Relaxed point defects in ZrPbPt (F-43m)

Each is one defect in a periodic cell, named by the atoms that it adds and removes. Nearby atoms may have rearranged, and its site needn't be the most stable one. Unless it was free, the lattice is the bulk crystal's, which may come from another functional.

One interstitial H atom (HPb36Pt36Zr36, charge +1), relaxed in r2SCAN+rVV10:
109
Lattice="0 -6.4406 12.8813 12.8813 0 6.4406 -6.4406 12.8813 0" pbc="T T T"
Pt 1.611 1.654 1.61
Pt -1.616 4.826 1.614
Pb -0.001 0.013 3.219
Zr 3.23 -0.008 3.228
Zr -3.221 6.439 3.222
Pb -0.001 6.441 3.219
Zr 3.22 6.443 3.22
Pb -3.221 9.657 3.218
Zr 0.001 9.659 3.221
Zr -0.035 3.24 3.258
Pb 3.304 3.244 3.306
Pt 1.612 -1.603 4.822
Pt -1.609 1.616 4.832
Pt 4.849 1.579 4.849
Pt 1.606 4.827 4.838
Pt 4.829 8.047 4.829
Pt -1.61 8.05 4.829
Pt 1.611 11.264 4.83
Zr 0.002 -0.001 6.443
Pb 3.216 -0.007 6.448
Zr 6.448 -0.013 6.447
Pb 9.654 -0.009 6.442
Zr -3.222 3.22 6.446
Pb 6.434 3.218 6.444
Zr 9.64 3.21 6.443
Pb -3.22 6.438 6.438
Zr -0.001 6.44 6.443
Pb 3.22 6.436 6.441
Zr 6.442 6.438 6.443
Pb 9.658 6.437 6.439
Zr -3.217 9.659 6.436
Pb -0.001 9.655 6.439
Zr 3.224 9.656 6.441
Pb 6.439 9.656 6.437
Pb -0.003 3.218 6.455
Zr 3.22 3.212 6.467
Pt 1.612 8.05 8.05
Pt -4.83 8.05 8.043
Pt 8.051 8.051 8.05
Pt 4.839 11.276 8.049
Pt 4.832 -1.614 8.051
Pt 1.611 1.608 8.057
Pt 8.048 1.606 8.053
Pt -1.612 4.831 8.055
Pt 4.828 4.827 8.055
Zr 0.004 -3.229 9.636
Pb 3.22 -3.224 9.648
Pb -0.004 -0.004 9.663
Zr 3.225 -0.004 9.664
Pb 6.438 -0.004 9.663
Zr 9.661 -0.002 9.661
Pb -3.224 3.219 9.664
Zr -0.001 3.218 9.667
Pb 3.218 3.218 9.671
Zr 6.439 3.216 9.666
Pb 9.647 3.217 9.662
Zr -3.219 6.439 9.659
Pb -0.001 6.439 9.66
Zr 3.222 6.439 9.661
Pb 6.44 6.438 9.658
Zr 0.007 9.66 9.658
Pb 3.222 9.661 9.656
Zr 6.445 9.661 9.657
Pt 1.615 -1.615 11.266
Pt 8.055 -1.61 11.269
Pt -1.61 1.61 11.276
Pt 4.831 1.607 11.274
Pt -4.83 4.837 11.277
Pt 1.608 4.831 11.273
Pt 8.049 4.83 11.272
Pt -1.609 8.056 11.271
Pt 4.832 8.052 11.266
Pb -0.087 -3.196 12.795
Zr 3.259 -3.201 12.846
Pb 6.453 -3.222 12.879
Zr 9.667 -3.224 12.877
Zr 0.003 0.002 12.885
Pb 3.217 0 12.884
Zr 6.445 -0.002 12.881
Pb 9.66 -0.001 12.881
Zr -3.221 3.221 12.884
Pb -0.004 3.222 12.884
Zr 3.222 3.218 12.882
Pb 6.44 3.216 12.882
Zr 0.004 6.439 12.881
Pb 3.223 6.438 12.876
Zr 6.442 6.437 12.877
Pb -3.222 6.454 12.881
Pb 6.442 9.661 12.868
Pt 8.055 -4.833 14.489
H 1.609 -3.115 14.492
Pt 4.838 -1.614 14.489
Pt 11.275 -1.612 14.486
Pt 1.609 1.61 14.492
Pt 8.051 1.609 14.493
Pt -1.617 4.837 14.491
Pt 4.832 4.826 14.488
Zr 6.466 -3.23 16.101
Pb 9.666 -3.221 16.097
Pb 6.441 -0.004 16.103
Zr 9.663 -0.001 16.102
Pb 3.22 3.217 16.1
Zr 6.443 3.217 16.102
Pb 0.006 6.433 16.098
Zr 3.218 6.429 16.095
Pb 6.443 6.433 16.091
Pt 11.254 -4.861 17.692
Pt 8.051 -1.616 17.712
Zr 6.435 6.432 19.314

One interstitial H atom (HPb36Pt36Zr36, charge -1), relaxed in r2SCAN+rVV10:
109
Lattice="0 -6.4406 12.8813 12.8813 0 6.4406 -6.4406 12.8813 0" pbc="T T T"
Pt 1.613 1.61 1.616
Pt -1.611 4.831 1.611
Pb 0 -0.005 3.233
Zr 3.216 0.001 3.23
Zr 0 3.219 3.211
Pb 3.226 3.223 3.221
Zr -3.221 6.437 3.227
Pb -0.002 6.445 3.219
Pb -3.236 9.671 3.23
Zr -0.002 9.661 3.216
Pt 1.593 -1.6 4.846
Pt -1.61 1.617 4.802
Pt 4.84 1.614 4.829
Pt 1.628 4.849 4.814
Pt -1.616 8.059 4.825
Pt 4.833 8.055 4.832
Pt 1.609 11.272 4.828
Pb 3.213 -0.007 6.431
Zr 6.441 0.001 6.439
Pb 9.655 -0.001 6.439
Pb 0.029 3.25 6.409
Zr 3.239 3.219 6.442
Pb 6.45 3.23 6.431
Zr 9.664 3.224 6.439
Pb -3.229 6.437 6.432
Pb 3.224 6.441 6.44
Zr 6.45 6.443 6.44
Pb 9.651 6.437 6.44
Zr -0.003 6.45 6.439
Zr -3.228 9.663 6.443
Pb -0.004 9.661 6.435
Zr 3.222 9.658 6.443
Pb 6.437 9.663 6.448
Zr 12.875 0.003 6.455
Zr -0.08 0.086 6.525
Zr -3.144 3.149 6.516
Pt 4.832 -1.613 8.047
Pt 1.651 1.606 8.045
Pt 8.048 1.613 8.045
Pt -1.615 4.867 8.042
Pt 1.609 8.05 8.047
H -1.528 1.658 8.086
Pt 4.839 4.832 8.051
Pt -4.835 8.05 8.051
Pt 8.045 8.052 8.062
Pt 4.825 11.27 8.055
Zr -0.098 3.116 9.559
Zr -0.002 -3.234 9.661
Pb 3.219 -3.224 9.661
Pb 0.026 -0.033 9.688
Zr 3.235 -0.001 9.658
Pb 6.441 -0.005 9.656
Zr 9.664 0.003 9.655
Pb -3.25 3.245 9.687
Pb 3.209 3.221 9.661
Zr 6.446 3.217 9.665
Pb 9.653 3.224 9.667
Zr -3.218 6.446 9.658
Pb 0.002 6.421 9.66
Zr 3.217 6.429 9.66
Pb 6.443 6.432 9.669
Zr -0.002 9.65 9.656
Pb 3.217 9.65 9.661
Zr 6.436 9.661 9.673
Pt 1.625 -1.626 11.286
Pt 8.041 -1.625 11.26
Pt -1.617 1.603 11.306
Pt 4.834 1.609 11.27
Pt -4.846 4.844 11.287
Pt 1.598 4.815 11.256
Pt 8.059 4.82 11.282
Pt -1.609 8.046 11.27
Pt 4.827 8.04 11.273
Pb 0 -3.224 12.882
Zr 3.23 -3.23 12.889
Pb 6.441 -3.23 12.878
Zr 9.664 -3.235 12.883
Pb 12.877 -3.214 12.879
Zr -0.002 0 12.893
Pb 3.22 -0.003 12.88
Zr 6.437 0 12.884
Pb 9.637 -0.024 12.859
Zr -3.22 3.216 12.897
Pb -0.001 3.221 12.866
Zr 3.217 3.216 12.872
Pb 6.446 3.222 12.879
Pb -3.224 6.439 12.885
Zr 0 6.428 12.873
Pb 3.208 6.424 12.868
Zr 6.443 6.432 12.883
Pt 8.054 -4.839 14.486
Pt 4.838 -1.612 14.49
Pt 11.269 -1.64 14.496
Pt 1.612 1.613 14.491
Pt 8.025 1.612 14.494
Pt -1.613 4.829 14.496
Pt 4.823 4.832 14.488
Zr 9.734 0.072 16.034
Pb 6.436 -6.44 16.096
Zr 6.453 -3.218 16.098
Pb 9.655 -3.216 16.104
Zr 3.234 0.006 16.095
Pb 6.45 -0.004 16.106
Pb 3.216 3.221 16.099
Zr 6.431 3.22 16.101
Zr 3.22 6.438 16.098
Pb 6.433 6.438 16.103
Pt 11.267 -4.833 17.715
Pt 8.065 -1.599 17.7

One interstitial H atom (HPb36Pt36Zr36, atomic moments summing to 0.6 μB), relaxed in r2SCAN+rVV10:
109
Lattice="0 -6.4406 12.8813 12.8813 0 6.4406 -6.4406 12.8813 0" pbc="T T T"
Zr -0.004 0.002 0.008
Pt 1.611 1.61 1.613
Pt -1.61 4.825 1.615
Pb -0.004 -0.001 3.224
Zr 3.22 -0.003 3.221
Zr 0.001 3.218 3.219
Pb 3.224 3.219 3.218
Zr -3.224 6.436 3.221
Pb -0.005 6.442 3.217
Pb -3.231 9.663 3.221
Zr 0 9.661 3.213
Pt 1.602 -1.608 4.833
Pt -1.604 1.617 4.831
Pt 4.839 1.61 4.823
Pt 1.619 4.84 4.819
Pt -1.612 8.057 4.822
Pt 4.83 8.053 4.829
Pt 1.61 11.27 4.828
Pb 3.234 -0.014 6.425
Zr 6.445 -0.004 6.438
Pb 9.657 -0.003 6.44
Pb 0.013 3.233 6.43
Zr 3.232 3.216 6.434
Pb 6.444 3.22 6.434
Zr 9.661 3.218 6.442
Zr -0.003 6.448 6.435
Pb 3.22 6.44 6.438
Zr 6.441 6.438 6.438
Pb -3.239 6.454 6.424
Zr -3.223 9.66 6.439
Pb -0.002 9.66 6.435
Zr 3.22 9.659 6.44
Pb 6.433 9.659 6.443
Zr -0.003 0.015 6.457
Zr -3.204 3.217 6.457
Pb 9.642 6.426 6.455
Pt 1.653 1.59 8.03
Pt 8.05 1.609 8.049
Pt 4.832 4.827 8.047
Pt -1.632 4.876 8.03
Pt 1.609 8.051 8.049
Pt 4.837 -1.616 8.051
Pt -4.839 8.056 8.051
Pt 8.039 8.051 8.058
Pt 4.827 11.271 8.054
H -1.241 2.009 8.44
Zr -0.075 3.144 9.586
Zr 3.218 6.433 9.65
Zr -0.002 -3.224 9.664
Pb 3.219 -3.223 9.658
Pb 0.011 -0.012 9.672
Zr 3.231 -0.007 9.658
Pb 6.443 -0.004 9.66
Zr 9.664 0.002 9.662
Pb -3.237 3.234 9.675
Pb 3.208 3.224 9.665
Zr 6.439 3.214 9.66
Pb 9.657 3.216 9.665
Zr -3.225 6.448 9.658
Pb 0.005 6.43 9.666
Pb 6.434 6.434 9.662
Zr 0.004 9.655 9.662
Pb 3.217 9.658 9.661
Zr 6.433 9.659 9.667
Pt 1.618 -1.621 11.281
Pt 8.054 -1.609 11.274
Pt -1.633 1.59 11.314
Pt 4.832 1.607 11.269
Pt -4.847 4.842 11.279
Pt 1.608 4.829 11.268
Pt 8.049 4.823 11.271
Pt 4.826 8.045 11.272
Pt -1.611 8.05 11.269
Pb -0.004 -3.225 12.884
Zr 3.226 -3.225 12.885
Pb 6.441 -3.224 12.879
Zr 9.663 -3.223 12.882
Pb 12.874 -3.219 12.881
Zr -0.004 -0.005 12.889
Pb 3.221 -0.003 12.881
Zr 6.443 0 12.884
Pb 9.662 0.005 12.886
Zr -3.228 3.216 12.89
Pb 0.004 3.226 12.868
Zr 3.218 3.208 12.875
Pb 6.438 3.218 12.88
Pb -3.225 6.44 12.881
Zr -0.009 6.434 12.877
Pb 3.214 6.437 12.876
Zr 6.441 6.436 12.877
Pt 8.054 -4.835 14.486
Pt 4.835 -1.612 14.491
Pt 11.275 -1.611 14.497
Pt 1.609 1.609 14.49
Pt 8.047 1.619 14.498
Pt -1.615 4.828 14.49
Pt 4.823 4.833 14.485
Zr 6.449 -3.223 16.095
Pb 9.66 -3.219 16.098
Zr 3.228 0.002 16.097
Pb 6.443 -0.001 16.1
Zr 9.678 0.017 16.097
Pb 3.216 3.22 16.098
Zr 6.431 3.222 16.099
Pb -0.001 6.437 16.094
Zr 3.217 6.438 16.102
Pb 6.431 6.443 16.097
Pt 11.268 -4.831 17.713
Pt 8.054 -1.609 17.704
